Relaxed structures: amorphous Sb23As17S38.4Se21.6

A learned potential made each cell by melting and quenching, and set its density. DFT then relaxed only the atoms.

A cell of the glass (As14S31Sb18Se17), relaxed in r2SCAN-D3:
80
Lattice="13.1735 0 0 0 13.1735 0 0 0 13.1735" pbc="T T T"
Se 10.906 9.763 0.338
As 9.387 7.89 0.473
As 11.339 2.82 0.61
S 1.312 8.017 0.603
S 2.823 11.788 0.811
As 4.066 0.577 0.997
Se 0.354 4.105 1.112
Sb 5.454 3.912 1.16
S 7.653 5.256 1.277
S 6.973 10.411 1.36
Sb 0.376 12.628 1.482
Sb 8.767 12.148 1.572
As 5.24 7.685 1.766
Sb 12.341 6.355 1.922
S 11.291 1.109 2.108
Se 3.863 5.734 2.054
Se 7.302 0.744 2.821
Sb 8.941 3.62 2.788
Sb 1.554 8.839 2.766
Se 1.7 0.941 3.128
S 0.146 10.76 3.198
Se 4.055 9.182 3.303
Sb 13.076 2.809 3.652
Se 9.732 11.01 3.708
Se 10.786 5.108 3.788
S 8.272 7.745 3.789
Sb 5.166 12.887 3.914
Se 0.724 6.983 4.211
As 7.659 9.869 4.274
S 4.469 1.978 4.58
S 7.428 4.416 4.558
Se 1.553 3.978 5.404
Sb 6.331 2.704 6.018
As 7.802 7.193 5.963
Se 2.627 11.39 6.005
S 6.341 12.307 5.975
S 12.245 1.849 6.146
S 7.848 9.423 6.498
S 12.953 9.587 6.603
As 11.648 12.799 6.552
S 4.873 4.604 6.659
As 1.315 2.009 6.772
S 9.789 6.833 6.958
Sb 4.684 8.591 7.134
Sb 9.831 4.424 7.275
S 9.714 0.406 7.471
S 2.594 7.32 7.557
Sb 4.518 12.598 7.626
As 1.165 10.855 7.828
As 12.536 8.004 8.146
As 0.159 4.885 8.423
S 12.973 12.624 8.351
As 5.563 5.149 8.739
S 6.179 7.328 8.714
S 1.168 2.897 8.846
Se 7.743 4.023 8.915
Se 4.836 10.378 8.97
Sb 8.666 11.967 9.051
Se 6.738 0.502 9.229
S 11.231 4.596 9.3
As 1.558 7.905 9.471
Se 10.929 9.06 9.583
S 1.039 5.847 10.288
S 2.597 13.107 10.283
As 10.158 1.625 10.768
Sb 4.441 1.489 10.934
S 9.969 12.571 11.067
Sb 2.582 11 11.555
S 0.176 11.212 11.571
S 8.185 8.057 11.738
Sb 12.47 8.864 11.672
S 12.161 1.908 11.908
S 5.565 4.417 11.942
Sb 8.068 4.753 11.9
Sb 6.504 9.819 12.2
S 5.568 0.048 12.542
Se 8.589 2.218 12.509
Se 10.793 6.193 12.665
S 4.612 8.384 12.871
S 3.054 2.182 13.009

A cell of the glass (As13S31Sb19Se18), relaxed in r2SCAN-D3:
81
Lattice="13.2441 0 0 0 13.2441 0 0 0 13.2441" pbc="T T T"
S 10.378 9.571 0.146
Se 9.005 1.816 0.253
S 13.02 1.647 0.422
Sb 9.775 12.047 0.4
S 4.851 12.72 0.573
Sb 2.582 0.579 0.705
Se 6.662 8.323 0.7
As 10.988 6.578 1.182
Sb 0.58 3.812 1.337
Sb 4.016 6.294 1.65
Se 11.29 4.198 1.696
Sb 7.533 6.017 1.68
S 3.606 9.412 1.762
S 0.107 9.198 2.018
S 4.206 3.813 2.187
S 8.029 11.577 2.189
Se 11.646 12.451 2.234
S 9.465 6.996 2.814
Sb 11.326 10.054 3.097
S 8.494 3.542 3.224
S 2.047 6.2 3.184
Sb 4.807 11.213 3.178
S 1.07 2.885 3.581
Sb 1.773 9.564 3.788
Se 2.456 12.109 3.806
As 8.307 13.169 3.766
Se 6.064 0.833 3.853
S 6.293 6.454 3.91
As 2.86 4.22 3.984
Sb 7.12 8.739 4.198
As 10.244 3.109 4.65
Sb 6.801 3.148 4.955
S 4.948 9.59 5.115
Se 12.79 10.193 5.429
Se 11.039 5.234 5.451
Se 7.75 11.927 5.826
S 10.928 13.208 5.872
As 13.084 12.57 5.999
S 8.746 2.517 6.316
Se 8.596 8.26 6.328
As 8.891 5.853 6.455
As 9.937 11.296 6.62
As 2.136 2.715 6.784
S 1.733 4.955 7.205
S 13.197 2.306 7.317
Se 3.865 7.473 7.293
S 6.31 4.731 8.183
Sb 5.717 8.992 8.213
As 13.014 4.386 8.251
S 13.184 12.267 8.252
S 12.792 7.774 8.383
S 3.359 2.059 8.532
S 9.784 6.044 8.494
As 11.323 0.283 8.894
Se 9.73 11.745 9.027
As 1.053 9.337 9.08
Sb 4.332 5.821 9.292
S 4.544 10.95 9.365
As 6.683 11.684 9.726
S 8.998 2.98 9.892
Sb 7.856 5.321 9.991
Se 5.836 0.644 10.192
Sb 1.693 1.401 10.275
S 5.839 7.568 10.28
S 2.462 8.1 10.38
Se 0.583 3.765 10.483
Sb 11.489 8.047 10.46
Se 12.954 10.113 10.944
S 11.733 0.255 11.117
Sb 7.459 2.156 11.515
S 12.834 6.528 11.875
Se 7.177 11.145 12.042
S 3.128 2.118 12.095
Sb 11.317 2.574 12.059
Se 6.008 4.053 12.073
Sb 8.423 8.67 12.12
As 1.431 7.782 12.368
Se 2.821 5.812 12.618
Sb 3.876 10.752 12.743
S 1.71 11.931 12.668
S 9.513 6.143 12.787

A cell of the glass (As14S30Sb18Se17), relaxed in r2SCAN-D3:
79
Lattice="13.121 0 0 0 13.121 0 0 0 13.121" pbc="T T T"
S 8.456 9.778 0.441
S 12.138 10.948 0.38
Sb 12.038 4.982 0.472
As 5.532 6.357 0.619
Se 2.954 0.189 0.687
Sb 5.39 12.256 0.695
Se 7.939 6.212 0.834
S 12.402 1.312 0.959
As 10.185 1.761 1.238
Se 1.344 7.45 1.243
Se 6.63 1.304 1.385
As 2.924 2.145 2.126
As 8.591 8.169 2.096
Sb 12.671 12.297 2.434
S 10.731 5.662 2.491
As 1.294 9.45 2.711
Se 4.723 11.286 3.03
As 5.205 1.78 3.229
S 6.625 8.33 3.245
S 10.345 12.555 3.197
Se 5.966 4.054 3.332
S 12.186 9.487 3.315
S 1.909 1.152 3.916
S 12.485 3.479 3.937
As 12.517 5.744 3.871
As 6.848 10.557 3.917
S 2.499 4.626 4.089
S 2.04 8.729 4.625
Se 7.968 0.415 5.087
As 1.26 3.013 5.077
Sb 4.532 4.376 5.491
S 8.278 5.182 5.562
S 0.311 12.094 5.589
Sb 10.52 12.812 5.631
S 4.797 6.775 5.723
Sb 12.798 9.768 5.739
Se 11.642 6.561 5.997
S 4.575 0.623 6.117
Sb 3.636 11.508 6.082
Se 6.044 10.319 6.197
S 10.183 10.448 6.158
Sb 7.132 7.281 6.346
S 10.662 3.136 7.029
As 9.914 5.272 7.081
Sb 6.716 0.377 7.303
S 6.64 2.847 7.712
Sb 0.106 1.261 8.035
Se 1.218 5.027 7.955
S 2.523 1.763 8.248
S 1.73 8.864 8.176
Se 9.55 8.282 8.558
S 4.071 11.318 8.63
Se 6.43 6.526 8.845
Sb 8.968 10.85 8.962
As 0.6 7.102 9.063
Se 0.359 12.078 9.231
As 10.464 3.133 9.317
Sb 3.099 3.898 9.346
S 9.206 1.215 9.595
Sb 3.586 8.947 9.809
Sb 7.376 2.87 10.013
S 12.457 2.473 10.051
As 8.41 6.86 10.072
Sb 2.634 12.659 10.255
Se 6.733 10.511 10.457
S 10.518 10.571 10.782
Se 5.473 1.332 10.917
S 1.925 6.908 10.904
S 2.199 3.324 11.557
Se 2.722 10.468 11.748
As 7.454 8.761 11.831
S 5.556 5.031 11.886
Sb 11.386 12.676 11.893
S 11.411 6.836 12.127
Sb 0.222 8.426 12.238
Se 10.104 3.545 12.629
S 5.381 8.321 12.593
Sb 4.367 2.981 12.663
S 9.292 0.094 13.115

A cell of the glass (As14S31Sb18Se17), relaxed in r2SCAN-D3:
80
Lattice="13.1735 0 0 0 13.1735 0 0 0 13.1735" pbc="T T T"
As 0.443 5.085 0.14
S 6.82 11.946 0.578
S 5.389 8.621 0.704
Se 11.76 6.496 0.752
Se 5.05 4.837 1.146
Sb 13.165 8.627 1.114
Se 10.962 10.099 1.238
Sb 7.806 8.804 1.348
Sb 7.606 1.066 1.499
Se 0.554 1.262 1.672
S 8.427 6.451 1.751
Sb 2.807 2.817 1.962
Sb 3.905 7.035 2.019
S 9.341 3.219 2.392
Se 1.284 4.867 2.396
S 2.66 9.981 2.593
Sb 4.055 12.066 2.841
Sb 6.796 5.266 3.165
S 5.936 1.411 3.369
Se 9.102 12.678 3.368
S 0.187 8.065 3.57
S 5.429 7.143 4.001
Sb 10.304 1.823 4.051
S 5.864 10.946 4.064
Se 12.7 11.328 4.236
As 1.383 9.765 4.458
As 10.462 7.166 4.564
Sb 0.719 0.373 4.787
Se 9.279 9.268 4.781
Sb 6.999 13.002 4.942
S 3.009 12.641 5.016
Se 2.683 3.729 5.479
S 8.675 6.074 5.602
As 0.75 5.236 5.742
S 8.731 2.359 5.858
S 11.827 7.419 6.402
As 7.841 8.057 6.375
Sb 4.015 5.479 6.9
S 1.912 6.773 6.931
S 0.149 0.379 7.188
Se 9.637 12.124 7.245
S 5.383 2.17 7.378
Se 12.708 3.898 7.378
As 3.709 10.258 7.59
Sb 10.126 1.441 7.748
As 3.729 0.652 7.757
Sb 12.106 11.498 7.837
As 10.538 6.304 7.924
S 5.165 11.993 8.096
Se 9.01 8.115 8.494
S 4.611 8.48 8.582
S 6.876 4.881 8.885
S 2.05 10.965 9.058
S 3.566 4.591 9.173
As 5.379 3.266 9.427
S 8.361 1.742 9.451
As 8.835 3.956 9.615
Sb 0.09 4.704 9.78
S 11.771 6.671 9.785
S 3.179 1.143 9.916
S 12.051 12.918 9.913
Sb 1.541 8.574 10.335
S 11.739 2.903 10.475
Sb 3.716 12.073 10.827
S 6.972 9.706 11.038
Sb 5.176 8.039 11.185
Se 12.378 9.394 11.174
As 10.326 12.224 11.218
As 6.477 12.936 11.812
S 3.235 9.46 11.896
Se 8.522 4.335 11.956
S 8.392 8.622 12.039
As 1.136 1.177 12.52
Se 2.008 6.726 12.533
Se 5.828 1.807 12.629
S 2.677 2.865 12.672
Sb 10.794 3.336 12.723
As 12.109 11.305 12.65
S 2.339 12.421 12.788
Se 10.296 0.733 13.01

A cell of the glass (As13S31Sb19Se17), relaxed in r2SCAN-D3:
80
Lattice="13.1847 0 0 0 13.1847 0 0 0 13.1847" pbc="T T T"
Sb 1.995 1.545 0.049
S 5.427 9.725 0.003
S 8.206 4.644 0.437
Se 2.097 8.665 0.575
Sb 4.502 12.297 0.704
Se 2.703 4.779 0.889
As 1.115 6.53 1.297
As 10.141 8.276 1.285
As 12.216 3.072 1.353
S 3.968 1.349 1.535
S 0.328 1.263 1.837
S 11.069 6.221 1.822
Se 8.891 11.394 1.834
Sb 4.24 8.826 2.039
Se 8.114 7.887 2.496
S 4.298 11.178 2.844
S 6.839 0.784 2.86
S 5.685 4.233 2.857
Sb 9.086 5.452 3.042
As 3.658 5.105 3.133
As 10.768 11.887 3.106
Se 10.637 2.755 3.163
Sb 0.752 10.853 3.81
Se 11.649 9.587 4.047
S 0.508 4.628 4.071
Sb 7.345 11.966 4.193
As 2.327 3.314 4.286
Sb 5.883 2.279 4.546
S 2.176 8.94 4.555
Se 9.683 12.754 5.059
S 10.79 6.039 5.218
Se 8.264 2.935 5.287
Sb 11.725 3.734 5.422
S 3.301 0.059 5.564
S 0.112 11.89 5.927
S 5.29 9.55 6.055
S 8.85 8.829 6.181
Sb 1.131 0.95 6.305
Se 3.333 4.197 6.357
S 6.609 0.094 6.486
As 1.732 6.032 6.488
Sb 10.767 10.248 6.714
S 7.294 5.954 6.822
Sb 2.972 9.762 6.78
As 7.645 3.774 7.444
Sb 9.564 6.682 7.407
Sb 4.428 0.62 7.675
Se 12.34 8.325 7.661
S 0.249 5.069 7.92
Se 3.237 7.303 7.94
Sb 6.5 10.696 7.89
Se 9.868 3.806 8.237
S 1.717 0.951 8.626
S 4.464 11.662 8.913
Se 0.525 10.926 9.295
S 9.951 10.094 9.404
S 11.035 0.433 9.466
Sb 1.832 5.2 9.836
As 5.71 5.723 9.764
Se 6.506 8.893 9.864
As 12.084 9.265 9.905
S 5.195 3.464 9.973
S 7.866 5.82 10.536
S 1.089 7.383 10.705
Sb 13.063 12.977 10.707
Sb 9.764 12.085 10.912
S 8.096 2.1 11.032
Sb 4.245 8.908 11.07
S 0.202 4.298 11.552
Se 4.461 6.36 11.714
Sb 9.749 3.798 11.762
S 4.827 2.928 11.89
As 12.95 6.393 12.274
S 9.517 7.828 12.325
S 11.671 11.538 12.297
Se 6.503 12.787 12.397
As 7.614 6.667 12.644
Se 2.255 12.096 12.747
As 6.776 1.997 12.84
S 10.769 1.998 13.156

A cell of the glass (As14S30Sb18Se17), relaxed in r2SCAN-D3:
79
Lattice="13.121 0 0 0 13.121 0 0 0 13.121" pbc="T T T"
S 6.575 11.413 0.321
Se 5.006 5.952 0.717
S 0.015 3.31 1.149
Sb 11.923 10.795 1.08
S 7.667 8.659 1.478
S 3.907 9.281 1.623
Sb 1.965 4.733 1.661
Se 3.394 12.98 1.652
Sb 4.755 2.144 2.021
Sb 7.219 6.308 1.993
As 12.035 7.057 2.441
Se 9.599 10.85 2.449
As 3.918 7.252 2.541
Se 12.929 12.755 2.538
S 9.639 1.356 2.677
S 12.954 9.043 2.707
Se 7.691 3.782 2.793
Sb 4.972 11.747 3.408
Sb 10.635 3.426 3.531
S 6.259 0.693 3.581
S 0.228 5.779 3.59
Se 9.911 7.111 3.654
Se 3.167 3.182 3.813
Se 5.766 7.016 4.108
Sb 10.883 13.005 4.206
As 10.043 9.529 4.426
As 1.359 10.887 4.918
Sb 1.229 1.149 5.005
As 8.534 4.272 5.075
S 7.99 9.795 5.1
S 11.828 2.067 5.293
S 3.264 12.182 5.273
As 3.403 8.195 5.794
As 2.795 5.75 6.242
S 0.122 12.25 6.202
Sb 5.701 1.855 6.279
S 8.165 2.462 6.299
Se 1.355 9.112 6.604
Se 6.482 12.544 6.837
Se 1.998 2.296 7.218
S 4.693 5.048 7.235
Sb 10.33 6.598 7.476
S 7.868 6.936 7.5
S 4.797 8.833 7.47
S 10.639 9.012 7.524
Sb 8.19 9.425 7.739
S 1.6 5.898 8.184
S 5.174 1.932 8.737
As 3.472 11.986 8.934
As 0.808 1.154 9.006
As 5.83 12.963 9.14
As 3.321 8.393 9.165
Sb 3.449 4.798 9.393
S 10.126 0.242 9.573
Sb 10.372 2.739 9.681
S 12.331 10.986 9.679
S 10.43 6.157 9.905
Se 7.826 3.206 10.081
S 2.502 0.363 10.298
Sb 7.973 6.62 10.37
Se 0.517 3.087 10.495
S 4.38 6.881 10.451
Se 3.751 10.28 10.647
Se 8.039 9.12 10.672
As 11.806 12.778 10.973
Sb 0.303 9.408 11.176
Se 10.749 2.779 12.244
S 5.958 1.305 12.375
S 11.307 8.72 12.462
Sb 8.242 3.306 12.638
S 10.437 11.938 12.562
As 4.888 12.604 12.574
As 1.136 2.04 12.73
Se 1.323 6.574 12.732
Sb 11.936 6.312 12.859
S 0.917 10.972 12.923
S 3.064 3.118 12.958
S 8.647 5.811 12.951
Sb 5.857 9.086 13.007
